Relaxed structures: TaTi2O6

In TaTi2O6, one O atom in 24 (site 1 of 2) was replaced by F or Cl. All runs used one cell of 36 atoms, in which the atoms and the lattice relaxed.

TaTi2O6 (P42/mnm), spin-polarized, relaxed in PBEsol:
{"group": "P4_2/mnm", "cell": {"a": 4.676, "c": 8.93}, "sites": [["O", "4f", 0.1975, 0.8025, 0.5], ["O", "8j", 0.1979, 0.8021, 0.1669], ["Ta", "2a", 0, 0, 0], ["Ti", "4e", 0, 0, 0.3349]]}

F substituting for O (site 1 of 2) in TaTi2O6 (P42/mnm), 1 in 24, spin-polarized, relaxed in r2SCAN:
{"group": "Imm2", "cell": {"a": 6.612, "b": 18.058, "c": 6.673}, "sites": [["F", "2a", 0, 0, 0.7018], ["O", "2a", 0, 0, 0.3109], ["O", "2b", 0, 0.5, 0.2977], ["O", "2b", 0, 0.5, 0.7019], ["O", "4d", 0, 0.1703, 0.296], ["O", "4d", 0, 0.171, 0.7022], ["O", "4d", 0, 0.334, 0.3007], ["O", "4d", 0, 0.3341, 0.698], ["O", "8e", 0.1969, 0.081, 0.9951], ["O", "8e", 0.1996, 0.4179, 0.0005], ["O", "8e", 0.2009, 0.2513, 0.0054], ["Ta", "2a", 0, 0, 0.0324], ["Ta", "2b", 0, 0.5, 0.0015], ["Ta", "4d", 0, 0.2527, 0.4938], ["Ti", "4d", 0, 0.0905, 0.4985], ["Ti", "4d", 0, 0.1695, 0.9922], ["Ti", "4d", 0, 0.331, 0.9941], ["Ti", "4d", 0, 0.4201, 0.4995]]}

F substituting for O (site 1 of 2) in TaTi2O6 (P42/mnm), 1 in 24, spin-polarized, relaxed in PBEsol:
{"group": "Imm2", "cell": {"a": 6.596, "b": 17.926, "c": 6.661}, "sites": [["F", "2a", 0, 0, 0.2985], ["O", "2a", 0, 0, 0.6869], ["O", "2b", 0, 0.5, 0.3014], ["O", "2b", 0, 0.5, 0.699], ["O", "4d", 0, 0.1678, 0.3032], ["O", "4d", 0, 0.1681, 0.7007], ["O", "4d", 0, 0.3349, 0.7], ["O", "4d", 0, 0.3351, 0.3005], ["O", "8e", 0.1964, 0.082, 0.0031], ["O", "8e", 0.1986, 0.2504, 0.0007], ["O", "8e", 0.2012, 0.4177, 0.9984], ["Ta", "2a", 0, 0, 0.9703], ["Ta", "2b", 0, 0.5, 0.9994], ["Ta", "4d", 0, 0.2546, 0.4999], ["Ti", "4d", 0, 0.092, 0.5068], ["Ti", "4d", 0, 0.1687, 0.0059], ["Ti", "4d", 0, 0.333, 0], ["Ti", "4d", 0, 0.4188, 0.5009]]}

Cl substituting for O (site 1 of 2) in TaTi2O6 (P42/mnm), 1 in 24, spin-polarized, relaxed in r2SCAN:
{"group": "Imm2", "cell": {"a": 6.587, "b": 18.183, "c": 6.797}, "sites": [["Cl", "2a", 0, 0, 0.2907], ["O", "2a", 0, 0, 0.668], ["O", "2b", 0, 0.5, 0.2971], ["O", "2b", 0, 0.5, 0.7061], ["O", "4d", 0, 0.1718, 0.3043], ["O", "4d", 0, 0.1757, 0.7114], ["O", "4d", 0, 0.3341, 0.3037], ["O", "4d", 0, 0.336, 0.7004], ["O", "8e", 0.197, 0.0812, 0.9844], ["O", "8e", 0.1975, 0.4167, 0.0075], ["O", "8e", 0.201, 0.2528, 0.0047], ["Ta", "2a", 0, 0, 0.9386], ["Ta", "2b", 0, 0.5, 0.0029], ["Ta", "4d", 0, 0.2572, 0.5035], ["Ti", "4d", 0, 0.0987, 0.5171], ["Ti", "4d", 0, 0.1693, 0.0094], ["Ti", "4d", 0, 0.331, 0.0044], ["Ti", "4d", 0, 0.4219, 0.5009]]}

Cl substituting for O (site 1 of 2) in TaTi2O6 (P42/mnm), 1 in 24, spin-polarized, relaxed in PBEsol:
{"group": "Imm2", "cell": {"a": 6.569, "b": 18.023, "c": 6.797}, "sites": [["Cl", "2a", 0, 0, 0.2896], ["O", "2a", 0, 0, 0.6656], ["O", "2b", 0, 0.5, 0.2986], ["O", "2b", 0, 0.5, 0.7039], ["O", "4d", 0, 0.1693, 0.3092], ["O", "4d", 0, 0.1747, 0.7078], ["O", "4d", 0, 0.3349, 0.3001], ["O", "4d", 0, 0.3369, 0.7023], ["O", "8e", 0.1959, 0.0823, 0.9843], ["O", "8e", 0.1982, 0.25, 0.0052], ["O", "8e", 0.1996, 0.4165, 0.0079], ["Ta", "2a", 0, 0, 0.9399], ["Ta", "2b", 0, 0.5, 0.0015], ["Ta", "4d", 0, 0.2593, 0.5022], ["Ti", "4d", 0, 0.0995, 0.5205], ["Ti", "4d", 0, 0.1687, 0.0109], ["Ti", "4d", 0, 0.3331, 0.0028], ["Ti", "4d", 0, 0.4211, 0.4999]]}
